Relaxed structures: RbK5As2

In RbK5As2, every K atom was replaced by Na or Cs. Each began in the structure of RbK5As2, and the atoms and the lattice relaxed within its symmetry.

RbK5As2 (P3m1), relaxed in LDA (GPAW):
{"group": "P3m1", "cell": {"a": 5.627, "c": 10.059}, "sites": [["As", "1a", 0, 0, 0.6609], ["As", "1b", "1/3", "2/3", 0.1685], ["K", "1a", 0, 0, 0.3355], ["K", "1b", "1/3", "2/3", 0.4957], ["K", "1b", "1/3", "2/3", 0.8331], ["K", "1c", "2/3", "1/3", 0.1726], ["K", "1c", "2/3", "1/3", 0.659], ["Rb", "1a", 0, 0, 0.9996]]}

RbK5As2 (P3m1), relaxed in BEEF-vdW (VASP):
{"group": "P3m1", "cell": {"a": 5.965, "c": 10.672}, "sites": [["As", "1a", 0, 0, 0.6607], ["As", "1b", "1/3", "2/3", 0.1683], ["K", "1a", 0, 0, 0.3392], ["K", "1b", "1/3", "2/3", 0.4924], ["K", "1b", "1/3", "2/3", 0.8345], ["K", "1c", "2/3", "1/3", 0.1739], ["K", "1c", "2/3", "1/3", 0.6591], ["Rb", "1a", 0, 0, 0.9967]]}

RbK5As2 (P3m1), relaxed in r2SCAN0 (VASP):
{"group": "P3m1", "cell": {"a": 5.793, "c": 10.361}, "sites": [["As", "1a", 0, 0, 0.6611], ["As", "1b", "1/3", "2/3", 0.1688], ["K", "1a", 0, 0, 0.3353], ["K", "1b", "1/3", "2/3", 0.496], ["K", "1b", "1/3", "2/3", 0.8327], ["K", "1c", "2/3", "1/3", 0.1725], ["K", "1c", "2/3", "1/3", 0.6584], ["Rb", "1a", 0, 0, 0.0001]]}

RbNa5As2 (P3m1), relaxed in LDA (GPAW):
{"group": "P3m1", "cell": {"a": 4.992, "c": 9.856}, "sites": [["As", "1a", 0, 0, 0.6519], ["As", "1b", "1/3", "2/3", 0.1992], ["Na", "1a", 0, 0, 0.3445], ["Na", "1b", "1/3", "2/3", 0.4874], ["Na", "1b", "1/3", "2/3", 0.7859], ["Na", "1c", "2/3", "1/3", 0.2149], ["Na", "1c", "2/3", "1/3", 0.636], ["Rb", "1a", 0, 0, 0.005]]}

RbNa5As2 (P3m1), relaxed in BEEF-vdW (VASP):
{"group": "P3m1", "cell": {"a": 5.141, "c": 10.524}, "sites": [["As", "1a", 0, 0, 0.6508], ["As", "1b", "1/3", "2/3", 0.2105], ["Na", "1a", 0, 0, 0.3448], ["Na", "1b", "1/3", "2/3", 0.4857], ["Na", "1b", "1/3", "2/3", 0.7708], ["Na", "1c", "2/3", "1/3", 0.2252], ["Na", "1c", "2/3", "1/3", 0.6306], ["Rb", "1a", 0, 0, 0.0066]]}

RbNa5As2 (P3m1), relaxed in r2SCAN0 (VASP):
{"group": "P3m1", "cell": {"a": 5.048, "c": 10.151}, "sites": [["As", "1a", 0, 0, 0.6525], ["As", "1b", "1/3", "2/3", 0.2076], ["Na", "1a", 0, 0, 0.3427], ["Na", "1b", "1/3", "2/3", 0.4879], ["Na", "1b", "1/3", "2/3", 0.7774], ["Na", "1c", "2/3", "1/3", 0.2167], ["Na", "1c", "2/3", "1/3", 0.631], ["Rb", "1a", 0, 0, 0.0091]]}

RbCs5As2 (P3m1), relaxed in LDA (GPAW):
{"group": "P3m1", "cell": {"a": 6.053, "c": 10.741}, "sites": [["As", "1a", 0, 0, 0.6644], ["As", "1b", "1/3", "2/3", 0.1588], ["Cs", "1a", 0, 0, 0.3286], ["Cs", "1b", "1/3", "2/3", 0.4961], ["Cs", "1b", "1/3", "2/3", 0.8321], ["Cs", "1c", "2/3", "1/3", 0.1766], ["Cs", "1c", "2/3", "1/3", 0.6761], ["Rb", "1a", 0, 0, 0.992]]}

RbCs5As2 (P3m1), relaxed in BEEF-vdW (VASP):
{"group": "P3m1", "cell": {"a": 6.55, "c": 11.38}, "sites": [["As", "1a", 0, 0, 0.6707], ["As", "1b", "1/3", "2/3", 0.1657], ["Cs", "1a", 0, 0, 0.3358], ["Cs", "1b", "1/3", "2/3", 0.4947], ["Cs", "1b", "1/3", "2/3", 0.8411], ["Cs", "1c", "2/3", "1/3", 0.159], ["Cs", "1c", "2/3", "1/3", 0.6699], ["Rb", "1a", 0, 0, 0.988]]}

RbCs5As2 (P3m1), relaxed in r2SCAN (VASP):
{"group": "P3m1", "cell": {"a": 6.335, "c": 11.11}, "sites": [["As", "1a", 0, 0, 0.6688], ["As", "1b", "1/3", "2/3", 0.1626], ["Cs", "1a", 0, 0, 0.3314], ["Cs", "1b", "1/3", "2/3", 0.4969], ["Cs", "1b", "1/3", "2/3", 0.8354], ["Cs", "1c", "2/3", "1/3", 0.1652], ["Cs", "1c", "2/3", "1/3", 0.6727], ["Rb", "1a", 0, 0, 0.9918]]}
